Relaxed point defects in LuAsO4 (I41/amd)

Each is one defect in a periodic cell, named by the atoms that it adds and removes. Nearby atoms may have rearranged, and its site needn't be the most stable one. Unless it was free, the lattice is the bulk crystal's, which may come from another functional.

One interstitial H atom (As12HLu12O48, charge -1), loosely relaxed in r2SCAN:
73
Lattice="6.9577 -6.9577 0 3.4788 -3.4788 9.351 -3.4788 -10.4365 3.117" pbc="T T T"
As 3.484 -5.295 0.753
Lu 0.012 -1.623 0.81
O 0.015 -3.912 1.247
O 3.672 -3.949 1.784
O 3.586 -10.874 1.915
O 3.451 -6.507 1.921
As 0.066 -5.204 2.337
Lu 3.488 -8.696 2.358
O 1.271 -8.699 2.802
O 5.691 -8.685 2.786
O -1.286 -8.615 2.806
O 1.293 -1.732 2.832
O 1.281 -11.998 3.438
O 1.363 -5.21 3.425
O -1.265 -12.211 3.474
O 5.749 -12.214 3.459
Lu 3.515 -12.155 3.858
As -0.01 -8.689 3.913
As 6.952 -8.697 3.915
Lu 3.672 -5.226 3.882
O 2.762 -14.2 3.984
H 1.85 -14.186 4.349
O 3.495 -9.961 4.348
O 3.547 -16.847 4.359
O 3.506 -7.415 4.364
O -0.007 -9.978 5.007
O 6.972 -10.012 4.986
O 6.814 -7.504 5.103
O 0.014 -7.438 5.052
Lu 7.001 -12.199 5.443
As 3.85 -15.513 5.545
Lu 0.009 -12.146 5.465
As 3.487 -8.697 5.467
O 2.213 -12.187 5.905
O 4.761 -12.203 5.857
O 4.784 -5.256 5.927
O 2.232 -5.21 5.903
O 2.361 -15.639 6.579
O 2.206 -8.704 6.56
O 4.748 -8.733 6.594
O 4.854 -16.211 6.859
As 3.505 -12.208 6.999
Lu 6.944 -8.747 7.009
As 3.494 -5.228 7.024
Lu -0.014 -8.738 7.059
O 0.009 -13.475 7.444
O 6.882 -10.944 7.434
O 6.952 -13.476 7.47
O 0.129 -10.931 7.495
O 3.575 -13.478 8.114
O 3.491 -10.925 8.114
O 3.492 -6.494 8.141
O 3.49 -3.942 8.122
Lu 3.522 -15.73 8.562
As 0.034 -12.217 8.583
As 6.949 -12.195 8.573
Lu 3.485 -8.69 8.574
O 8.17 -8.974 8.943
O 5.659 -8.682 9.044
O 1.324 -8.622 8.983
O 5.724 -15.597 9.12
O 5.686 -19.129 9.661
O 1.298 -12.272 9.696
O 5.692 -12.188 9.709
O 8.235 -12.154 9.671
As 7.053 -15.619 10.141
Lu 3.479 -12.178 10.134
O 3.554 -16.962 10.649
O 3.408 -14.376 10.576
O 3.519 -9.959 10.565
O 7.166 -16.925 11.18
Lu 6.905 -19.136 11.746
As 3.482 -15.634 11.698

One interstitial H atom (As32HLu32O128, charge +1), loosely relaxed in r2SCAN:
193
Lattice="-13.9153 0 0 0 -13.9153 0 -6.9577 -6.9577 12.468" pbc="T T T"
O -11.715 -8.713 0.332
O -9.161 -8.691 0.334
O -4.738 -8.742 0.346
O -2.18 -8.663 0.33
O -11.717 -1.735 0.329
O -9.162 -1.726 0.33
O -4.756 -1.739 0.332
O -2.202 -1.711 0.331
As -10.457 -12.157 0.784
As -3.452 -12.208 0.756
Lu -6.961 -8.692 0.775
Lu -13.896 -8.585 0.771
As -10.442 -5.207 0.782
As -3.478 -5.204 0.777
Lu -13.912 -1.755 0.763
Lu -6.961 -1.74 0.78
O -13.854 -13.419 1.183
O -6.946 -13.445 1.226
O -6.994 -10.893 1.222
O -13.905 -6.457 1.224
O -6.951 -6.493 1.228
O -13.924 -3.921 1.227
O -6.962 -3.936 1.226
O -14.376 -10.889 1.388
H -1.478 -10.781 1.539
O -3.115 -10.902 1.824
O -10.464 -13.438 1.89
O -3.537 -13.438 1.906
O -10.421 -10.886 1.899
O -10.452 -6.487 1.888
O -3.484 -6.481 1.889
O -10.441 -3.931 1.892
O -3.471 -3.931 1.89
As -6.956 -12.166 2.332
Lu -10.429 -8.685 2.342
Lu -3.489 -8.653 2.342
As -13.917 -5.187 2.345
As -6.959 -5.213 2.334
Lu -10.435 -1.734 2.336
Lu -3.491 -1.743 2.344
As -13.96 -12.294 2.413
O -12.656 -8.74 2.764
O -8.234 -8.687 2.782
O -5.679 -8.715 2.781
O -15.199 -8.637 2.782
O -15.191 -1.693 2.784
O -12.643 -1.72 2.779
O -8.238 -1.724 2.786
O -5.684 -1.737 2.784
O -12.641 -12.075 3.408
O -5.66 -12.111 3.42
O -15.197 -5.207 3.446
O -12.641 -5.198 3.449
O -8.238 -5.214 3.441
O -5.682 -5.206 3.443
O -15.209 -12.371 3.522
O -8.222 -12.186 3.454
As -13.914 -15.643 3.899
As -6.96 -15.643 3.895
Lu -10.408 -12.163 3.902
Lu -3.497 -12.191 3.938
As -13.922 -8.696 3.894
As -6.958 -8.694 3.891
Lu -10.436 -5.205 3.895
Lu -3.485 -5.208 3.898
O -10.44 -14.365 4.346
O -10.431 -9.967 4.345
O -3.463 -9.975 4.318
O -10.453 -7.414 4.343
O -3.49 -7.417 4.344
O -10.435 -3.004 4.344
O -3.474 -3.011 4.347
O -3.497 -14.377 4.354
O -13.872 -14.372 5.017
O -6.942 -14.364 5.002
O -13.963 -9.987 4.988
O -6.968 -9.971 5.001
O -13.89 -7.422 5.004
O -6.95 -7.415 4.995
O -13.923 -3.011 5
O -6.96 -3.004 5.003
As -3.477 -8.704 5.444
Lu -6.959 -5.21 5.437
As -3.478 -15.655 5.463
As -10.432 -15.645 5.456
Lu -13.918 -12.179 5.519
Lu -6.961 -12.168 5.462
As -10.441 -8.69 5.456
Lu -13.918 -5.214 5.461
O -16.124 -12.174 5.925
O -11.712 -12.173 5.894
O -9.159 -12.175 5.907
O -4.761 -12.171 5.912
O -16.118 -5.221 5.9
O -11.717 -5.211 5.898
O -9.16 -5.216 5.899
O -4.758 -5.212 5.899
O -11.706 -15.655 6.569
O -4.752 -15.658 6.576
O -16.11 -15.646 6.564
O -9.153 -15.644 6.565
O -16.116 -8.697 6.555
O -11.72 -8.707 6.562
O -9.162 -8.687 6.562
O -4.754 -8.715 6.551
Lu -13.907 -15.66 7.019
Lu -6.953 -15.651 7.012
As -17.404 -12.175 7.032
As -10.44 -12.179 7.014
Lu -13.918 -8.696 7.019
Lu -6.958 -8.701 6.996
As -17.396 -5.218 7.008
As -10.439 -5.218 7.004
O -6.955 -17.855 7.445
O -6.949 -6.498 7.441
O -13.915 -17.859 7.465
O -13.909 -13.454 7.479
O -6.952 -13.456 7.465
O -13.917 -10.899 7.476
O -6.963 -10.9 7.461
O -13.914 -6.496 7.463
O -17.39 -17.858 8.12
O -10.438 -17.859 8.119
O -17.403 -13.454 8.134
O -10.439 -13.456 8.123
O -17.399 -10.897 8.136
O -10.442 -10.902 8.123
O -17.398 -6.495 8.117
O -10.443 -6.496 8.113
As -6.952 -5.221 8.542
Lu -17.385 -15.656 8.576
Lu -10.429 -15.658 8.572
As -13.913 -12.176 8.59
As -6.956 -12.177 8.571
Lu -17.39 -8.694 8.568
Lu -10.441 -8.701 8.57
As -13.915 -5.221 8.574
O -12.628 -15.667 9.025
O -8.225 -15.668 9.037
O -5.674 -15.686 9.038
O -15.184 -15.648 9.022
O -15.194 -8.688 9.022
O -12.641 -8.7 9.02
O -8.235 -8.694 9.013
O -5.679 -8.702 9.006
O -15.195 -19.135 9.681
O -12.644 -19.135 9.692
O -8.233 -19.137 9.653
O -5.683 -19.134 9.668
O -15.192 -12.177 9.693
O -12.635 -12.173 9.694
O -8.234 -12.179 9.681
O -5.681 -12.171 9.682
Lu -17.392 -19.126 10.119
Lu -10.445 -19.14 10.103
As -13.907 -15.654 10.132
As -6.949 -15.675 10.146
Lu -17.394 -12.172 10.142
Lu -10.434 -12.178 10.133
As -13.915 -8.693 10.132
As -6.954 -8.704 10.114
O -17.381 -16.931 10.578
O -10.391 -16.944 10.589
O -17.403 -14.376 10.586
O -10.451 -14.385 10.586
O -17.393 -9.964 10.578
O -10.425 -9.974 10.582
O -17.416 -7.405 10.583
O -10.465 -7.42 10.573
O -13.919 -16.931 11.241
O -13.9 -14.378 11.243
O -6.939 -14.374 11.235
O -13.916 -9.97 11.241
O -6.958 -9.972 11.233
O -13.913 -7.414 11.241
O -6.948 -7.426 11.225
O -6.963 -16.935 11.29
Lu -6.969 -19.165 11.605
Lu -13.937 -19.129 11.69
As -17.392 -15.656 11.689
As -10.425 -15.663 11.693
Lu -13.917 -12.171 11.696
Lu -6.957 -12.161 11.677
As -17.396 -8.687 11.688
As -10.439 -8.694 11.687
O -9.153 -19.256 12.095
O -16.148 -19.14 12.131
O -18.676 -12.159 12.139
O -16.12 -12.17 12.144
O -11.712 -12.163 12.139
O -9.155 -12.175 12.141
O -18.722 -19.048 12.175
O -11.714 -19.05 12.167

One interstitial H atom (As32HLu32O128, atomic moments summing to 0.8 μB), loosely relaxed in r2SCAN:
193
Lattice="-13.9153 0 0 0 -13.9153 0 -6.9577 -6.9577 12.468" pbc="T T T"
O -11.716 -8.712 0.328
O -9.167 -8.71 0.34
O -4.76 -8.725 0.34
O -2.209 -8.61 0.323
O -11.714 -1.739 0.342
O -9.16 -1.745 0.335
O -4.755 -1.738 0.335
O -2.203 -1.706 0.334
As -3.489 -12.227 0.749
Lu -13.913 -8.6 0.734
As -10.465 -12.168 0.797
Lu -6.966 -8.701 0.783
As -10.433 -5.214 0.784
As -3.474 -5.21 0.785
Lu -13.912 -1.666 0.797
Lu -6.958 -1.739 0.782
O -14.501 -10.771 1.062
O -6.943 -13.451 1.231
O -13.885 -13.374 1.215
O -6.972 -10.897 1.23
O -6.955 -6.498 1.233
O -13.91 -6.443 1.222
O -13.919 -3.892 1.237
O -6.958 -3.941 1.23
H -1.538 -10.729 1.339
O -3.247 -10.899 1.797
O -10.426 -13.458 1.885
O -3.522 -13.452 1.906
O -10.465 -10.909 1.931
O -10.446 -6.498 1.888
O -3.491 -6.483 1.899
O -10.434 -3.939 1.896
O -3.473 -3.933 1.892
As -6.921 -12.173 2.342
Lu -10.448 -8.701 2.347
Lu -3.496 -8.668 2.337
As -13.92 -5.172 2.34
As -6.961 -5.218 2.339
Lu -10.44 -1.733 2.349
Lu -3.478 -1.74 2.344
As -13.715 -12.119 2.401
O -12.665 -8.753 2.743
O -15.21 -8.655 2.784
O -8.243 -8.692 2.791
O -5.687 -8.702 2.787
O -15.192 -1.717 2.793
O -12.639 -1.728 2.812
O -8.232 -1.738 2.785
O -5.678 -1.739 2.789
O -5.616 -12.132 3.42
O -15.2 -5.211 3.446
O -12.642 -5.204 3.447
O -8.241 -5.221 3.446
O -15.087 -12.205 3.459
O -8.188 -12.184 3.461
O -5.685 -5.21 3.451
O -12.548 -12.531 3.647
As -13.924 -15.658 3.915
As -6.957 -15.648 3.895
Lu -10.394 -12.197 3.941
Lu -3.372 -12.18 3.892
As -13.923 -8.715 3.882
As -6.964 -8.692 3.898
Lu -10.444 -5.222 3.896
Lu -3.485 -5.211 3.903
O -3.463 -9.974 4.316
O -10.462 -7.426 4.347
O -3.494 -7.418 4.346
O -3.472 -3.013 4.346
O -10.379 -14.394 4.362
O -3.457 -14.374 4.352
O -10.438 -9.98 4.354
O -10.434 -3.026 4.354
O -6.944 -14.369 5.003
O -13.898 -9.999 4.985
O -6.957 -9.967 5.008
O -13.89 -7.439 4.993
O -6.959 -7.413 5.004
O -13.92 -3.043 5
O -6.961 -3.01 5.005
O -13.963 -14.43 5.075
As -3.475 -8.706 5.444
As -10.421 -15.668 5.467
As -3.467 -15.653 5.459
Lu -13.874 -12.225 5.475
Lu -6.909 -12.165 5.453
As -10.44 -8.701 5.462
Lu -13.922 -5.236 5.453
Lu -6.964 -5.21 5.455
O -16.086 -12.181 5.912
O -9.11 -12.18 5.928
O -4.717 -12.17 5.89
O -16.125 -5.23 5.907
O -11.722 -5.223 5.901
O -9.166 -5.224 5.904
O -4.762 -5.215 5.905
O -11.668 -12.164 5.968
O -16.115 -15.674 6.58
O -11.704 -15.657 6.572
O -9.149 -15.674 6.581
O -4.75 -15.65 6.558
O -16.111 -8.706 6.55
O -11.711 -8.713 6.577
O -9.156 -8.691 6.564
O -4.75 -8.713 6.555
Lu -13.911 -15.682 7.026
Lu -6.949 -15.644 7.006
As -17.369 -12.177 7.014
As -10.38 -12.18 7.048
Lu -13.911 -8.719 7.008
Lu -6.953 -8.692 7.012
As -17.402 -5.224 7.017
As -10.446 -5.223 7.009
O -13.927 -17.88 7.465
O -6.957 -17.848 7.46
O -13.892 -13.475 7.49
O -6.925 -13.443 7.463
O -13.903 -10.91 7.474
O -6.931 -10.89 7.463
O -13.925 -6.516 7.463
O -6.957 -6.489 7.457
O -17.405 -17.863 8.128
O -10.451 -17.864 8.122
O -17.375 -13.453 8.125
O -10.389 -13.462 8.149
O -17.372 -10.901 8.126
O -17.407 -6.502 8.125
O -10.45 -6.502 8.117
O -10.377 -10.903 8.159
Lu -17.384 -15.656 8.569
Lu -10.427 -15.662 8.579
As -13.895 -12.185 8.583
As -6.934 -12.167 8.574
Lu -17.39 -8.701 8.573
Lu -10.434 -8.706 8.578
As -13.934 -5.241 8.575
As -6.962 -5.212 8.566
O -15.185 -15.661 9.03
O -12.629 -15.684 9.034
O -8.224 -15.629 9.016
O -5.665 -15.625 8.997
O -15.194 -8.702 9.021
O -12.64 -8.712 9.021
O -8.23 -8.683 9.021
O -5.675 -8.688 9.018
O -15.214 -19.148 9.683
O -12.661 -19.148 9.689
O -8.252 -19.125 9.662
O -5.694 -19.132 9.684
O -15.174 -12.183 9.693
O -12.618 -12.177 9.692
O -8.21 -12.164 9.686
O -5.658 -12.154 9.684
Lu -17.419 -19.133 10.14
Lu -10.465 -19.147 10.111
As -13.908 -15.664 10.139
As -6.937 -15.625 10.11
Lu -17.377 -12.176 10.133
Lu -10.415 -12.18 10.142
As -13.916 -8.702 10.131
As -6.951 -8.681 10.128
O -17.388 -16.931 10.571
O -10.4 -16.944 10.6
O -17.395 -14.378 10.587
O -10.472 -14.384 10.575
O -17.391 -9.971 10.584
O -10.421 -9.98 10.595
O -17.411 -7.415 10.593
O -10.479 -7.433 10.562
O -13.923 -16.94 11.248
O -6.925 -16.903 11.21
O -13.905 -14.384 11.247
O -6.935 -14.339 11.216
O -13.913 -9.976 11.243
O -6.952 -9.945 11.249
O -13.922 -7.424 11.241
O -6.953 -7.399 11.232
Lu -13.949 -19.138 11.696
Lu -7.017 -19.129 11.674
As -17.393 -15.661 11.688
As -10.447 -15.651 11.69
Lu -13.905 -12.178 11.693
Lu -6.943 -12.13 11.689
As -17.397 -8.697 11.698
As -10.438 -8.693 11.691
O -9.216 -19.298 12.065
O -16.152 -19.124 12.145
O -18.663 -12.16 12.139
O -16.11 -12.177 12.146
O -11.707 -12.172 12.144
O -9.151 -12.176 12.148
O -18.72 -19.055 12.174
O -11.751 -19.099 12.155
